Relaxed structures from a DFT study of a neutral C atom on N's site in clean InN(0001)-2×2 with In adatoms

They can include metastable forms and reference structures, such as a clean host or a free molecule. Learned potentials proposed many of the starting structures, and made any amorphous part.

A slab (B3CF9H9In63N59, net moment 2 μB), relaxed in r2SCAN+rVV10 with the first 45 atoms held:
144
Lattice="12.2549 0 0 -6.1275 10.6131 0 0 0 30" pbc="T T F"
F 0.753 0.077 6
F 2.754 1.078 6
F 8.748 2.382 6
F 6.88 3.615 6
F 8.882 4.616 6
F 2.62 5.92 6
F 0.753 7.153 6
F 2.754 8.154 6
F -3.507 9.457 6
B 2.042 0 6.457
B 8.17 3.538 6.457
B 2.042 7.075 6.457
H 8.17 0 6.987
H -1.021 1.769 6.987
H 5.106 1.769 6.987
H 2.042 3.538 6.987
H -1.021 5.307 6.987
H 5.106 5.307 6.987
H -4.085 7.075 6.987
H -1.021 8.844 6.987
H 5.106 8.844 6.987
N 2.042 0 7.997
N 8.17 0 7.997
N -1.021 1.769 7.997
N 5.106 1.769 7.997
N 2.042 3.538 7.997
N 8.17 3.538 7.997
N -1.021 5.307 7.997
N 5.106 5.307 7.997
N -4.085 7.075 7.997
N 2.042 7.075 7.997
N -1.021 8.844 7.997
N 5.106 8.844 7.997
In 4.085 0 8.685
In 10.213 0 8.685
In 1.021 1.769 8.685
In 7.149 1.769 8.685
In -2.042 3.538 8.685
In 4.085 3.538 8.685
In 1.021 5.307 8.685
In 7.149 5.307 8.685
In -2.043 7.075 8.685
In 4.085 7.075 8.685
In -5.106 8.844 8.685
In 1.021 8.844 8.685
N 4.094 0 10.847
N 10.209 0.002 10.835
N 1.017 1.777 10.843
N 7.145 1.761 10.847
N -2.036 3.535 10.846
N 4.085 3.538 10.836
N 1.021 5.297 10.846
N 7.143 5.313 10.843
N -2.043 7.079 10.835
N 4.094 7.072 10.846
N 7.148 8.837 10.846
N 1.016 8.853 10.843
In 2.042 0.004 11.532
In 8.167 3.539 11.532
In -1.021 5.306 11.542
In 2.041 7.079 11.527
In 5.107 8.844 11.542
In -1.017 1.769 11.553
In 5.107 1.768 11.553
In 2.042 3.534 11.558
In 5.11 5.305 11.558
In 8.167 7.072 11.553
In -1.018 8.847 11.558
In 2.039 10.611 11.558
N 2.041 0.009 13.701
N -1.014 1.768 13.712
N 5.105 1.771 13.711
N 2.042 3.531 13.719
N 8.164 3.544 13.702
N -1.022 5.308 13.695
N 5.113 5.303 13.719
N 2.038 7.083 13.695
N 8.168 7.069 13.712
N -1.014 8.846 13.719
N 5.105 8.846 13.695
N 2.038 10.608 13.719
In 4.083 0.003 14.399
In 1.021 1.767 14.432
In 7.148 1.772 14.4
In -2.043 3.54 14.383
In 4.086 3.536 14.409
In 1.02 5.311 14.383
In 7.151 5.306 14.431
In -2.042 7.072 14.391
In 4.082 7.079 14.383
In -5.108 8.846 14.383
In 1.024 8.84 14.432
In 4.088 10.611 14.392
N -2.038 3.544 16.539
N 1.014 5.31 16.539
N -2.041 7.068 16.545
N 4.086 7.083 16.539
N 7.141 8.843 16.538
N 4.09 10.608 16.546
N 4.084 0.001 16.564
N 1.013 1.768 16.624
N 7.148 1.77 16.565
N 4.085 3.537 16.571
N 7.152 5.313 16.623
N 1.025 8.837 16.625
In 8.196 0.018 17.245
In 8.198 3.521 17.247
In 2.042 3.571 17.244
In 5.077 5.324 17.245
In -1.051 8.83 17.245
In -4.084 10.58 17.247
In 5.106 1.767 17.298
In 11.188 1.771 17.258
In -1.021 5.306 17.272
In 2.066 7.036 17.259
In -4.064 7.115 17.255
In 5.106 8.844 17.272
N 8.222 0.004 19.446
N 11.181 1.77 19.441
N 8.224 3.535 19.449
N 2.018 3.586 19.446
N -1.02 5.306 19.375
N 5.077 5.353 19.447
N 2.069 7.03 19.442
N -4.059 7.122 19.436
N -1.052 8.799 19.447
N 5.106 8.844 19.375
N -4.11 10.564 19.449
C 5.107 1.768 19.519
In 0.998 1.768 19.809
In 7.16 5.327 19.808
In 1.031 8.824 19.809
In 7.205 1.769 20.12
In 4.058 3.586 20.114
In -2.072 10.562 20.118
In -2.013 3.546 20.306
In 1.001 5.327 20.305
In -2.053 7.045 20.307
In 4.077 7.106 20.306
In 7.127 8.82 20.309
In 4.113 10.606 20.303
In 5.105 1.772 22.328
In -1.016 5.312 22.288
In 5.106 8.853 22.288

A slab (B3CF9H9In63N59, net moment 2 μB), relaxed in r2SCAN+rVV10 with the first 45 atoms held:
144
Lattice="12.2549 0 0 -6.1275 10.6131 0 0 0 30" pbc="T T F"
F 0.753 0.077 6
F 2.754 1.078 6
F 8.748 2.382 6
F 6.88 3.615 6
F 8.882 4.616 6
F 2.62 5.92 6
F 0.753 7.153 6
F 2.754 8.154 6
F -3.507 9.457 6
B 2.042 0 6.457
B 8.17 3.538 6.457
B 2.042 7.075 6.457
H 8.17 0 6.987
H -1.021 1.769 6.987
H 5.106 1.769 6.987
H 2.042 3.538 6.987
H -1.021 5.307 6.987
H 5.106 5.307 6.987
H -4.085 7.075 6.987
H -1.021 8.844 6.987
H 5.106 8.844 6.987
N 2.042 0 7.997
N 8.17 0 7.997
N -1.021 1.769 7.997
N 5.106 1.769 7.997
N 2.042 3.538 7.997
N 8.17 3.538 7.997
N -1.021 5.307 7.997
N 5.106 5.307 7.997
N -4.085 7.075 7.997
N 2.042 7.075 7.997
N -1.021 8.844 7.997
N 5.106 8.844 7.997
In 4.085 0 8.685
In 10.213 0 8.685
In 1.021 1.769 8.685
In 7.149 1.769 8.685
In -2.042 3.538 8.685
In 4.085 3.538 8.685
In 1.021 5.307 8.685
In 7.149 5.307 8.685
In -2.043 7.075 8.685
In 4.085 7.075 8.685
In -5.106 8.844 8.685
In 1.021 8.844 8.685
N 4.094 0 10.846
N 10.211 0.002 10.834
N 1.018 1.779 10.842
N 7.145 1.762 10.847
N -2.034 3.538 10.846
N 4.083 3.54 10.835
N 1.019 5.298 10.846
N 7.142 5.314 10.844
N -2.042 7.076 10.837
N 4.091 7.071 10.847
N 7.146 8.836 10.845
N 1.017 8.85 10.844
In 2.041 0.004 11.526
In 8.169 3.541 11.529
In 2.04 7.076 11.535
In 5.106 8.842 11.543
In -1.017 1.77 11.552
In 5.105 1.771 11.551
In 2.041 3.536 11.559
In -1.018 5.306 11.551
In 5.108 5.305 11.561
In 8.168 7.072 11.553
In -1.017 8.846 11.555
In 2.04 10.61 11.553
N 2.037 0.008 13.691
N -1.013 1.767 13.708
N 5.102 1.775 13.708
N 2.042 3.534 13.717
N 8.168 3.546 13.698
N -1.017 5.308 13.709
N 5.111 5.301 13.722
N 2.036 7.079 13.705
N 8.168 7.07 13.712
N -1.014 8.846 13.715
N 5.103 8.843 13.696
N 2.041 10.608 13.712
In 4.077 0.003 14.386
In 1.024 1.768 14.429
In 7.149 1.773 14.382
In -2.041 3.535 14.386
In 4.08 3.537 14.418
In 1.024 5.305 14.41
In 7.152 5.306 14.428
In -2.041 7.075 14.391
In 4.082 7.077 14.389
In -5.109 8.85 14.382
In 1.023 8.844 14.428
In 4.089 10.611 14.39
N 4.075 0.003 16.547
N 7.15 1.773 16.544
N -2.037 3.532 16.547
N -2.041 7.078 16.549
N 4.084 7.076 16.55
N 7.14 8.847 16.536
N 4.091 10.607 16.542
N 1.019 1.765 16.604
N 4.079 3.533 16.582
N 1.02 5.3 16.576
N 7.155 5.311 16.618
N 1.023 8.851 16.618
In 8.197 0.034 17.244
In 5.113 1.756 17.247
In 8.192 3.513 17.245
In -1.035 5.306 17.246
In -4.072 7.118 17.244
In -1.054 8.852 17.244
In 11.209 1.758 17.261
In 2.043 3.542 17.325
In 5.082 5.315 17.252
In 2.061 7.058 17.253
In 5.107 8.843 17.268
In -4.083 10.585 17.263
N 8.2 0.054 19.432
N 5.154 1.735 19.389
N 11.174 1.728 19.44
N 8.216 3.524 19.436
N -1.073 5.331 19.389
N -4.055 7.13 19.431
N 5.093 8.822 19.372
N -1.057 8.878 19.434
N -4.092 10.54 19.441
N 5.116 5.323 19.456
N 2.051 7.092 19.457
C 2.048 3.546 19.598
In 7.19 5.327 19.815
In 1.018 8.891 19.814
In 0.994 1.722 19.898
In 4.133 3.517 20.08
In 0.98 5.337 20.08
In 7.196 1.797 20.241
In -2.043 7.131 20.241
In 4.036 0.002 20.265
In -2.015 3.498 20.264
In 4.083 7.073 20.316
In 7.121 8.824 20.29
In 4.081 10.58 20.288
In 5.209 1.634 22.277
In -1.193 5.33 22.277
In 5.108 8.849 22.277

A slab (B3CF9H9In63N59, net moment 2 μB), relaxed in r2SCAN+rVV10 with the first 45 atoms held:
144
Lattice="12.2549 0 0 -6.1275 10.6131 0 0 0 30" pbc="T T F"
F 0.753 0.077 6
F 2.754 1.078 6
F 8.748 2.382 6
F 6.88 3.615 6
F 8.882 4.616 6
F 2.62 5.92 6
F 0.753 7.153 6
F 2.754 8.154 6
F -3.507 9.457 6
B 2.042 0 6.457
B 8.17 3.538 6.457
B 2.042 7.075 6.457
H 8.17 0 6.987
H -1.021 1.769 6.987
H 5.106 1.769 6.987
H 2.042 3.538 6.987
H -1.021 5.307 6.987
H 5.106 5.307 6.987
H -4.085 7.075 6.987
H -1.021 8.844 6.987
H 5.106 8.844 6.987
N 2.042 0 7.997
N 8.17 0 7.997
N -1.021 1.769 7.997
N 5.106 1.769 7.997
N 2.042 3.538 7.997
N 8.17 3.538 7.997
N -1.021 5.307 7.997
N 5.106 5.307 7.997
N -4.085 7.075 7.997
N 2.042 7.075 7.997
N -1.021 8.844 7.997
N 5.106 8.844 7.997
In 4.085 0 8.685
In 10.213 0 8.685
In 1.021 1.769 8.685
In 7.149 1.769 8.685
In -2.042 3.538 8.685
In 4.085 3.538 8.685
In 1.021 5.307 8.685
In 7.149 5.307 8.685
In -2.043 7.075 8.685
In 4.085 7.075 8.685
In -5.106 8.844 8.685
In 1.021 8.844 8.685
N 10.212 0.001 10.838
N 1.015 1.777 10.841
N 7.149 1.76 10.846
N -2.036 3.535 10.848
N 4.084 3.541 10.831
N 1.02 5.3 10.845
N 7.144 5.314 10.841
N -2.044 7.077 10.835
N 4.092 7.075 10.846
N 7.146 8.837 10.849
N 1.018 8.851 10.845
N -2.035 10.611 10.845
In 2.041 0.006 11.53
In 5.106 1.771 11.545
In 8.166 3.541 11.532
In -1.019 5.305 11.543
In 2.043 7.077 11.535
In -1.017 1.769 11.558
In 2.043 3.535 11.555
In 5.109 5.306 11.558
In 8.167 7.071 11.554
In -1.017 8.845 11.553
In 5.105 8.842 11.551
In 2.04 10.609 11.558
N 2.04 0.015 13.701
N -1.018 1.767 13.72
N 5.106 1.771 13.688
N 2.04 3.531 13.703
N 8.162 3.548 13.704
N -1.024 5.306 13.697
N 5.114 5.309 13.707
N 2.041 7.079 13.709
N 8.17 7.069 13.714
N -1.013 8.841 13.713
N 5.105 8.847 13.71
N 2.041 10.603 13.721
In 4.089 0.006 14.383
In 10.212 -0.001 14.401
In 1.023 1.777 14.434
In 7.142 1.771 14.384
In 10.207 3.542 14.386
In 1.019 5.3 14.388
In 7.144 5.309 14.435
In -2.039 7.071 14.391
In 4.088 7.071 14.397
In 1.021 8.837 14.431
In -5.1 8.851 14.377
In 4.086 3.536 14.452
N 7.174 1.746 16.547
N 10.201 3.544 16.547
N 0.976 5.315 16.549
N -2.038 7.067 16.546
N -5.094 8.86 16.539
N -2.033 10.58 16.545
N 0.982 1.764 16.632
C 4.088 3.531 16.634
N 7.178 5.336 16.635
N 4.094 7.112 16.572
N 1.018 8.829 16.63
N 4.084 10.608 16.57
In 8.18 0.009 17.241
In 5.12 1.746 17.232
In 11.178 1.781 17.248
In 8.174 3.509 17.242
In 2.035 3.575 17.239
In 5.091 5.319 17.234
In 2.053 7.025 17.236
In -4.052 7.128 17.249
In 5.135 8.859 17.237
In -4.059 10.605 17.233
In -1.042 5.305 17.277
In -1.058 8.825 17.253
N 5.15 1.707 19.409
N 8.198 3.513 19.438
N -1.022 5.3 19.389
N 2.036 7.035 19.444
N -4.051 7.13 19.439
N 5.143 8.844 19.391
N -4.077 10.592 19.428
N 8.161 0.022 19.455
N 11.174 1.761 19.461
N 2.018 3.573 19.487
N 5.101 5.346 19.519
N -1.083 8.839 19.453
In 0.998 1.765 19.808
In 7.193 5.325 19.812
In 0.987 8.831 19.808
In 4.098 3.5 19.954
In 4.061 10.586 20.141
In 4.052 7.114 20.154
In 7.184 1.799 20.285
In -2.041 3.548 20.305
In 0.995 5.308 20.34
In -2.04 7.062 20.301
In -5.055 8.851 20.3
In -2.078 10.593 20.266
In 5.149 1.675 22.281
In -1.055 5.321 22.299
In 5.178 8.855 22.281

A slab (B3CF9H9In63N59, net moment 2 μB), relaxed in r2SCAN+rVV10 with the first 45 atoms held:
144
Lattice="12.2549 0 0 -6.1275 10.6131 0 0 0 30" pbc="T T F"
F 0.753 0.077 6
F 2.754 1.078 6
F 8.748 2.382 6
F 6.88 3.615 6
F 8.882 4.616 6
F 2.62 5.92 6
F 0.753 7.153 6
F 2.754 8.154 6
F -3.507 9.457 6
B 2.042 0 6.457
B 8.17 3.538 6.457
B 2.042 7.075 6.457
H 8.17 0 6.987
H -1.021 1.769 6.987
H 5.106 1.769 6.987
H 2.042 3.538 6.987
H -1.021 5.307 6.987
H 5.106 5.307 6.987
H -4.085 7.075 6.987
H -1.021 8.844 6.987
H 5.106 8.844 6.987
N 2.042 0 7.997
N 8.17 0 7.997
N -1.021 1.769 7.997
N 5.106 1.769 7.997
N 2.042 3.538 7.997
N 8.17 3.538 7.997
N -1.021 5.307 7.997
N 5.106 5.307 7.997
N -4.085 7.075 7.997
N 2.042 7.075 7.997
N -1.021 8.844 7.997
N 5.106 8.844 7.997
In 4.085 0 8.685
In 10.213 0 8.685
In 1.021 1.769 8.685
In 7.149 1.769 8.685
In -2.042 3.538 8.685
In 4.085 3.538 8.685
In 1.021 5.307 8.685
In 7.149 5.307 8.685
In -2.043 7.075 8.685
In 4.085 7.075 8.685
In -5.106 8.844 8.685
In 1.021 8.844 8.685
N 10.211 0.003 10.834
N 1.017 1.778 10.837
N 7.144 1.761 10.847
N -2.034 3.537 10.847
N 4.083 3.538 10.835
N 1.019 5.298 10.847
N 7.144 5.315 10.845
N -2.042 7.076 10.836
N 4.093 7.074 10.846
N 7.148 8.836 10.845
N 1.016 8.852 10.843
N -2.034 10.611 10.848
In 2.038 0.007 11.532
In 8.169 3.54 11.528
In 2.041 7.078 11.528
In 5.108 8.846 11.543
In -1.013 1.769 11.557
In 5.104 1.769 11.551
In 2.038 3.53 11.561
In -1.019 5.305 11.55
In 5.107 5.306 11.555
In -4.085 7.074 11.555
In -1.018 8.844 11.557
In 2.041 10.611 11.554
N 2.033 0.013 13.691
N -1.01 1.765 13.707
N 5.1 1.771 13.71
N 2.04 3.527 13.713
N 8.162 3.543 13.699
N -1.019 5.306 13.71
N 5.11 5.306 13.716
N -4.08 7.07 13.716
N 2.041 7.087 13.697
N -1.014 8.837 13.718
N 5.107 8.851 13.697
N 2.038 10.609 13.714
In 10.215 0.004 14.394
In 7.144 1.77 14.386
In 4.078 3.539 14.403
In 10.212 3.529 14.379
In 1.031 5.307 14.384
In 7.149 5.308 14.417
In -2.038 7.069 14.406
In 4.086 7.086 14.381
In 1.024 8.844 14.427
In -5.104 8.854 14.384
In -2.056 10.609 14.38
In 1.02 1.766 14.509
N 10.176 3.547 16.541
N 1.035 5.346 16.548
N 4.096 7.099 16.541
N 7.148 8.81 16.541
N -2.019 10.581 16.541
N 4.051 10.595 16.55
N 7.13 1.77 16.556
N 4.113 3.558 16.573
N 7.145 5.316 16.609
N -2.029 7.055 16.58
N 1.027 8.849 16.621
C 1.015 1.764 16.734
In 5.083 1.75 17.229
In 11.164 1.763 17.246
In 8.163 3.522 17.227
In 2.061 3.585 17.236
In -1 5.27 17.229
In 5.082 5.34 17.236
In -4.07 7.096 17.238
In 2.079 7.069 17.248
In -1.034 8.836 17.244
In -4.058 10.553 17.248
In 8.175 0.031 17.251
In 5.116 8.863 17.269
N 5.087 1.726 19.382
N 8.168 3.54 19.426
N -0.989 5.261 19.382
N 5.071 5.328 19.442
N 2.08 7.069 19.438
N 5.109 8.852 19.382
N 8.183 0.053 19.458
N 11.14 1.771 19.475
N 2.069 3.596 19.496
N -4.062 7.113 19.452
N -1.04 8.844 19.461
N -4.059 10.539 19.464
In 1.001 1.752 19.608
In 7.137 5.334 19.828
In 1.042 8.858 19.823
In 4.113 3.527 20.102
In -2.015 7.038 20.076
In 7.141 1.804 20.169
In 10.172 3.523 20.261
In 1.057 5.353 20.253
In 4.091 7.096 20.319
In 7.134 8.848 20.313
In -2.087 10.575 20.315
In 4.087 10.603 20.308
In 5.155 1.679 22.275
In -0.959 5.19 22.272
In 5.104 8.844 22.292

A slab (B3CF9H9In63N59, net moment 2 μB), relaxed in r2SCAN+rVV10 with the first 45 atoms held:
144
Lattice="12.2549 0 0 -6.1275 10.6131 0 0 0 30" pbc="T T F"
F 0.753 0.077 6
F 2.754 1.078 6
F 8.748 2.382 6
F 6.88 3.615 6
F 8.882 4.616 6
F 2.62 5.92 6
F 0.753 7.153 6
F 2.754 8.154 6
F -3.507 9.457 6
B 2.042 0 6.457
B 8.17 3.538 6.457
B 2.042 7.075 6.457
H 8.17 0 6.987
H -1.021 1.769 6.987
H 5.106 1.769 6.987
H 2.042 3.538 6.987
H -1.021 5.307 6.987
H 5.106 5.307 6.987
H -4.085 7.075 6.987
H -1.021 8.844 6.987
H 5.106 8.844 6.987
N 2.042 0 7.997
N 8.17 0 7.997
N -1.021 1.769 7.997
N 5.106 1.769 7.997
N 2.042 3.538 7.997
N 8.17 3.538 7.997
N -1.021 5.307 7.997
N 5.106 5.307 7.997
N -4.085 7.075 7.997
N 2.042 7.075 7.997
N -1.021 8.844 7.997
N 5.106 8.844 7.997
In 4.085 0 8.685
In 10.213 0 8.685
In 1.021 1.769 8.685
In 7.149 1.769 8.685
In -2.042 3.538 8.685
In 4.085 3.538 8.685
In 1.021 5.307 8.685
In 7.149 5.307 8.685
In -2.043 7.075 8.685
In 4.085 7.075 8.685
In -5.106 8.844 8.685
In 1.021 8.844 8.685
N 10.213 0.003 10.838
N 1.023 1.777 10.848
N 7.155 1.76 10.83
N 4.079 3.546 10.82
N -2.044 7.075 10.839
N 4.091 7.074 10.849
N 7.149 8.833 10.849
N 1.014 8.856 10.849
N -2.037 10.603 10.831
N -2.032 3.535 10.851
N 1.019 5.299 10.851
N 7.142 5.31 10.851
In 2.051 0.001 11.532
In 8.165 3.529 11.534
In -1.02 5.306 11.547
In 2.038 7.082 11.526
In 5.108 8.844 11.539
In 8.165 0.007 11.559
In -1.01 1.768 11.553
In 5.107 1.768 11.579
In 2.051 3.535 11.562
In 5.102 5.298 11.559
In 8.167 7.068 11.555
In -1.024 8.851 11.561
N -0.997 1.765 13.72
C 5.104 1.771 13.736
N 8.196 3.548 13.711
N 2.018 3.552 13.729
N -1.021 5.308 13.709
N 5.099 5.334 13.726
N 2.031 7.095 13.703
N 8.165 7.059 13.723
N -1.025 8.809 13.728
N 5.107 8.848 13.696
N -4.113 10.598 13.705
N 2.073 10.602 13.726
In 4.081 0.004 14.371
In 1.042 1.764 14.425
In 7.141 1.769 14.382
In -2.027 3.533 14.373
In 4.086 3.531 14.394
In 1.018 5.322 14.378
In 7.139 5.289 14.404
In -2.049 7.059 14.398
In 4.075 7.095 14.372
In 7.139 8.836 14.378
In 1.014 8.86 14.412
In 4.104 10.611 14.387
N -2.033 3.534 16.548
N 4.085 7.096 16.54
N 7.136 8.842 16.548
N 1.02 1.764 16.641
N 7.167 1.769 16.591
N 4.069 3.557 16.6
N 1.021 5.312 16.556
N 7.145 5.314 16.616
N -2.039 7.059 16.582
N 1.026 8.848 16.627
N -2.064 10.584 16.566
N 4.099 10.606 16.555
In 8.205 0.024 17.234
In 5.093 1.753 17.171
In 8.192 3.527 17.215
In 2.043 3.567 17.248
In -1.01 5.287 17.235
In 5.07 5.331 17.223
In -4.081 7.111 17.225
In 2.068 7.052 17.233
In -1.046 8.846 17.23
In 11.197 1.763 17.252
In 5.108 8.846 17.273
In -4.077 10.571 17.259
N 5.073 1.73 19.346
N 8.179 3.541 19.427
N -0.996 5.262 19.39
N 5.069 5.339 19.434
N -4.065 7.121 19.445
N 2.079 7.056 19.43
N 5.107 8.851 19.386
N 8.198 0.041 19.454
N 11.179 1.772 19.454
N 2.047 3.57 19.483
N -1.04 8.84 19.45
N -4.077 10.57 19.455
In 1.005 1.751 19.798
In 7.136 5.334 19.799
In 1.042 8.85 19.792
In 7.121 1.792 20.073
In 4.114 3.539 20.094
In -2.019 7.041 20.065
In 10.178 3.516 20.268
In 1.052 5.349 20.25
In 4.088 7.099 20.304
In 7.134 8.85 20.313
In -2.073 10.575 20.3
In 4.095 10.608 20.31
In 5.094 1.743 22.251
In -0.96 5.19 22.279
In 5.107 8.843 22.294

A slab (B3CF9H9In63N59, net moment 2 μB), relaxed in r2SCAN+rVV10 with the first 45 atoms held:
144
Lattice="12.2549 0 0 -6.1275 10.6131 0 0 0 30" pbc="T T F"
F 0.753 0.077 6
F 2.754 1.078 6
F 8.748 2.382 6
F 6.88 3.615 6
F 8.882 4.616 6
F 2.62 5.92 6
F 0.753 7.153 6
F 2.754 8.154 6
F -3.507 9.457 6
B 2.042 0 6.457
B 8.17 3.538 6.457
B 2.042 7.075 6.457
H 8.17 0 6.987
H -1.021 1.769 6.987
H 5.106 1.769 6.987
H 2.042 3.538 6.987
H -1.021 5.307 6.987
H 5.106 5.307 6.987
H -4.085 7.075 6.987
H -1.021 8.844 6.987
H 5.106 8.844 6.987
N 2.042 0 7.997
N 8.17 0 7.997
N -1.021 1.769 7.997
N 5.106 1.769 7.997
N 2.042 3.538 7.997
N 8.17 3.538 7.997
N -1.021 5.307 7.997
N 5.106 5.307 7.997
N -4.085 7.075 7.997
N 2.042 7.075 7.997
N -1.021 8.844 7.997
N 5.106 8.844 7.997
In 4.085 0 8.685
In 10.213 0 8.685
In 1.021 1.769 8.685
In 7.149 1.769 8.685
In -2.042 3.538 8.685
In 4.085 3.538 8.685
In 1.021 5.307 8.685
In 7.149 5.307 8.685
In -2.043 7.075 8.685
In 4.085 7.075 8.685
In -5.106 8.844 8.685
In 1.021 8.844 8.685
N 1.012 1.77 10.828
N 7.147 1.761 10.85
N 4.091 3.54 10.821
N 1.017 5.304 10.829
N 7.145 5.315 10.847
N -2.045 7.081 10.837
N 1.014 8.853 10.844
N 4.082 10.612 10.84
N 4.089 0.003 10.855
N -2.03 3.535 10.851
N 4.09 7.069 10.854
N 7.144 8.836 10.85
In 2.032 0.01 11.536
In 8.172 3.54 11.525
In -1.011 5.31 11.544
In 2.032 7.072 11.532
In 5.103 8.839 11.547
In -1.008 1.767 11.559
In 5.103 1.779 11.552
In 2.04 3.534 11.59
In 5.106 5.296 11.561
In 8.167 7.074 11.554
In -1.019 8.849 11.553
In 2.038 10.608 11.553
N 11.219 1.743 13.725
N 5.139 1.765 13.715
N 8.18 3.544 13.701
N -1.042 5.337 13.7
N 5.144 5.309 13.73
N 2.024 7.117 13.705
N 8.169 7.073 13.719
N 5.096 8.833 13.712
N -1.017 8.854 13.719
N -4.104 10.588 13.715
N 2.037 10.603 13.718
C 2.042 3.533 13.752
In 4.074 0.015 14.363
In 1.023 1.774 14.424
In 7.168 1.772 14.378
In -2.022 3.546 14.362
In 4.082 3.534 14.395
In 1.02 5.31 14.375
In 7.169 5.303 14.415
In -2.044 7.089 14.387
In 4.066 7.058 14.367
In 7.135 8.832 14.386
In 1.013 8.854 14.436
In 4.075 10.598 14.385
N -2.036 3.556 16.531
N 4.077 7.075 16.545
N -2.041 10.609 16.539
N 7.161 1.768 16.555
N 4.119 3.53 16.604
N 0.999 5.342 16.568
N 7.166 5.31 16.624
N -2.04 7.08 16.554
N 7.132 8.837 16.571
N 1.018 8.851 16.648
N 4.073 10.609 16.559
N 1.005 1.757 16.675
In 5.122 1.745 17.226
In 11.178 1.78 17.225
In 8.203 3.513 17.229
In 2.05 3.586 17.166
In 5.093 5.321 17.217
In -4.056 7.102 17.234
In 5.082 8.841 17.231
In -4.064 10.584 17.217
In 8.183 0.028 17.259
In -1.025 5.315 17.267
In 2.056 7.049 17.262
In -1.061 8.844 17.258
N 5.123 1.713 19.382
N 11.182 1.797 19.425
N 8.21 3.516 19.428
N 2.063 3.591 19.408
N -1.023 5.319 19.383
N 5.101 5.309 19.437
N 5.056 8.843 19.385
N -4.078 10.591 19.436
N 8.189 0.038 19.479
N 2.072 7.046 19.464
N -4.059 7.118 19.451
N -1.07 8.849 19.456
In 1.009 1.796 19.713
In 7.18 5.308 19.798
In 1.012 8.838 19.803
In 4.104 3.506 20.024
In 7.105 8.852 20.073
In 10.23 0.049 20.238
In 7.17 1.805 20.218
In -2.031 3.561 20.298
In 1.013 5.311 20.283
In 4.084 7.034 20.277
In -2.031 7.076 20.314
In -2.08 10.582 20.296
In 5.153 1.694 22.265
In -1.006 5.31 22.285
In 4.969 8.849 22.277
